Relaxed surfaces of TlBO2 (R-3c)

Miller indices refer to the conventional cell with roughly a = 13.5 Å, c = 7.3 Å. A slab's termination, or an adsorbate's site, needn't be the most stable one. Unless it was free, the lattice is the bulk crystal's, which may come from another functional.

A (10-11) slab (12 B, 24 O and 12 Tl atoms), relaxed in r2SCAN with the first 22 atoms held:
48
Lattice="8.2383 0 0 -3.1449 7.6144 0 0 0 25.7943" pbc="T T F"
B 3.632 4.144 10.774
O 2.488 4.957 10.798
Tl -0.487 4.914 11.149
Tl 1.562 1.304 11.4
O 4.776 4.664 11.4
B 2.443 6.225 11.4
O 1.342 6.962 11.4
Tl 5.681 1.819 11.651
B 4.821 5.921 12.025
O 3.632 6.668 12.002
O -2.316 6.376 12.605
O 0.368 3.027 13.19
O 2.658 2.735 13.792
B 1.469 3.482 13.769
Tl 0.609 7.584 14.144
Tl 7.873 0.485 14.395
O 4.948 2.441 14.395
B 3.846 3.178 14.395
O 1.514 4.739 14.395
Tl -1.461 4.489 14.645
O 3.802 4.446 14.997
B 2.658 5.259 15.02
O 2.064 5.773 7.903
Tl 5.842 3.098 8.099
Tl 1.869 3.356 8.245
O 4.423 5.59 8.216
B 3.229 6.315 8.225
O 6.452 0.043 8.635
O -1.487 5.386 8.674
B 5.643 6.118 8.661
Tl 0.42 7.402 8.698
B 7.627 0.641 9.109
O -2.61 7.446 9.107
O -0.58 1.892 9.557
O 3.654 2.973 10.149
O 2.636 6.43 15.645
O -1.368 7.511 16.237
B 1.807 1.148 16.685
O 0.662 1.957 16.688
Tl 5.87 2.001 17.097
B 0.647 3.285 17.133
O -0.462 4.017 17.121
O 2.982 1.745 17.159
Tl 4.421 6.047 17.549
B 3.061 3.089 17.569
O 1.867 3.813 17.579
Tl 0.448 6.305 17.695
O 4.226 3.63 17.891

A (12-32) slab (24 B, 48 O and 24 Tl atoms), relaxed in r2SCAN with the first 36 atoms held:
96
Lattice="9.1609 0 0 -3.5045 14.9476 0 0 0 25.9435" pbc="T T F"
O 4.78 4.261 11.048
O 5.549 8.729 11.048
B -1.552 11.784 11.027
O 3.751 2.128 11.324
B 6.54 9.568 11.313
Tl 0.2 3.525 11.37
Tl 3.028 9.948 11.83
B 5.849 3.906 11.886
O -0.523 11.346 11.876
B 4.78 1.69 12.173
O 6.84 4.745 12.152
O -1.552 9.213 12.151
O 5.809 2.611 12.427
B -0.483 10.069 12.459
Tl 2.061 0.025 12.627
O 4.78 0.476 12.704
O 3.797 12.453 12.688
Tl 0.309 6.974 12.857
Tl 7.499 0.226 13.087
O 3.028 6.724 13.24
Tl 5.747 7.175 13.316
O 0.507 9.694 13.256
O 1.999 4.589 13.516
B 4.787 12.078 13.484
O 0.969 2.455 13.792
B 3.028 5.51 13.771
O 5.856 12.935 13.792
B 1.959 3.294 14.057
O 4.827 10.802 14.068
Tl 1.276 12.199 14.114
Tl 7.608 3.675 14.573
O 4.057 5.072 14.62
B -2.236 12.58 14.63
O 3.028 2.939 14.895
B 5.856 10.364 14.917
O -1.245 13.419 14.896
Tl 0.314 4.743 7.777
O -2.105 10.478 7.946
Tl -1.384 12.809 7.886
O 7.161 4.277 8.208
B -0.999 9.884 8.376
O 5.692 2.384 8.475
B 6.913 3.039 8.618
Tl 4.915 9.358 8.594
O 0.159 10.65 8.612
Tl 2.236 1.555 8.749
O -0.934 8.515 8.651
O 4.324 0.426 8.788
B 5.467 1.082 8.925
B 0.209 7.907 9.183
B 1.331 10.132 9.205
O 7.945 2.331 9.28
O 0.251 6.596 9.44
O 1.298 8.739 9.459
O 2.365 10.873 9.548
O 6.532 0.46 9.618
Tl 6.647 6.202 9.769
B 7.73 1.108 9.917
O 2.653 3.819 10.06
Tl 4.762 12.986 10.159
Tl 2.894 6.419 10.358
O -1.537 12.963 10.419
Tl 1.227 13.411 10.544
O 8.605 0.594 10.778
B 3.697 3.417 10.778
O 6.538 10.892 10.851
O -2.234 11.256 15.093
B 4.111 3.783 15.166
O -0.797 6.606 15.166
Tl 3.077 8.737 15.4
O 5.841 9.185 15.525
Tl 4.915 0.781 15.585
Tl -0.458 9.161 15.785
O 5.155 3.381 15.883
B 0.078 6.092 16.027
Tl 1.161 0.998 16.175
O 1.277 6.74 16.326
O 1.939 11.274 16.395
O 7.558 0.604 16.504
O 3.006 13.409 16.485
O -0.136 4.869 16.663
B 2.973 12.016 16.739
B 4.095 14.241 16.76
B 2.341 6.118 17.019
Tl 5.572 5.645 17.195
O 3.485 6.774 17.155
B 0.896 4.161 17.326
O 4.145 11.497 17.332
Tl -0.611 12.789 17.349
O 5.238 13.633 17.292
O 2.116 4.816 17.468
B 5.303 12.264 17.567
O 0.647 2.923 17.736
O 6.409 11.67 17.998
Tl 5.688 9.339 18.058
Tl 7.495 2.457 18.166

A (0001) slab (30 B, 60 O and 30 Tl atoms), relaxed in r2SCAN with the first 48 atoms held:
120
Lattice="13.6951 0 0 6.8476 11.8603 0 0 0 24.8092" pbc="T T F"
O 1.377 0 10.67
Tl 7.421 0 10.67
O 10.94 0 10.67
B 12.265 0 10.67
B 0.715 1.238 10.67
O 13.007 1.192 10.67
O 1.378 2.386 10.67
Tl 3.137 5.433 10.67
Tl 9.985 6.427 10.67
O 8.225 9.474 10.67
B 7.563 10.622 10.67
O 6.159 10.668 10.67
Tl 3.711 1.48 11.826
Tl 10.558 2.473 11.826
O 12.318 5.521 11.826
B 12.98 6.668 11.826
O 14.383 6.715 11.826
Tl 6.274 7.907 11.826
O 12.318 7.907 11.826
B 15.125 7.907 11.826
O 16.45 7.907 11.826
B 12.98 9.145 11.826
O 14.383 9.099 11.826
O 12.318 10.293 11.826
O 8.225 1.567 12.983
B 7.563 2.715 12.983
O 6.159 2.761 12.983
O 4.092 3.953 12.983
B 5.418 3.953 12.983
O 8.224 3.953 12.983
Tl 14.269 3.953 12.983
O 6.159 5.146 12.983
B 7.563 5.192 12.983
O 8.225 6.34 12.983
Tl 9.985 9.387 12.983
Tl 16.832 10.38 12.983
B 1.43 0 14.139
O 2.755 0 14.139
Tl 6.274 0 14.139
O 12.318 0 14.139
O 0.688 1.192 14.139
B 12.98 1.238 14.139
O 12.318 2.386 14.139
Tl 10.558 5.433 14.139
Tl 3.711 6.427 14.139
O 5.47 9.474 14.139
B 6.133 10.622 14.139
O 7.536 10.668 14.139
Tl 5.38 0.507 7.133
Tl 10.566 4.406 7.133
Tl 4.597 6.948 7.133
B 1.416 0.194 7.629
B 12.819 1.129 7.629
O 14.208 1.278 7.597
B 6.308 10.537 7.629
O 7.698 10.777 7.597
O 19.179 11.666 7.597
O 2.722 0.418 7.744
O 11.972 2.148 7.744
O 5.848 9.294 7.744
Tl 9.888 0.98 8.367
Tl 2.753 2.807 8.367
O 13.928 6.549 8.377
B 12.597 6.999 8.406
B 15.03 7.41 8.406
Tl 7.902 8.073 8.367
O 12.403 8.385 8.377
O 14.755 8.787 8.377
B 13.458 9.312 8.406
O 11.587 6.139 8.511
O 16.28 6.965 8.511
O 13.219 10.617 8.511
O 5.101 1.825 9.299
O 9.564 3.505 9.299
O 5.878 6.53 9.299
O 7.33 2.665 9.403
B 5.941 2.853 9.376
B 8.254 3.719 9.376
O 5.491 4.18 9.403
O 7.722 5.015 9.403
B 6.347 5.289 9.376
Tl 13.088 3.996 9.5
Tl 17.386 9.337 9.5
Tl 10.612 10.388 9.5
Tl 9.931 1.472 15.31
Tl 3.157 2.524 15.31
Tl 7.455 7.864 15.31
B 14.195 6.571 15.433
O 12.821 6.845 15.406
O 15.052 7.681 15.406
B 12.288 8.142 15.433
B 14.602 9.008 15.433
O 13.213 9.195 15.406
O 14.665 5.33 15.51
O 10.979 8.356 15.51
O 15.442 10.035 15.51
O 7.324 1.244 16.299
O 4.263 4.896 16.299
O 8.956 5.721 16.299
B 7.085 2.549 16.404
O 5.788 3.073 16.432
O 8.14 3.476 16.432
Tl 12.64 3.787 16.442
B 5.512 4.45 16.404
B 7.946 4.861 16.404
O 6.615 5.312 16.432
Tl 17.79 9.053 16.442
Tl 10.655 10.88 16.442
O 14.694 2.566 17.065
O 8.57 9.712 17.065
O 17.821 11.443 17.065
O 1.364 0.195 17.212
O 12.845 1.084 17.212
B 14.235 1.323 17.18
O 6.334 10.582 17.212
B 7.724 10.732 17.18
B 19.127 11.666 17.18
Tl 15.946 4.913 17.676
Tl 9.977 7.455 17.676
Tl 15.163 11.353 17.676
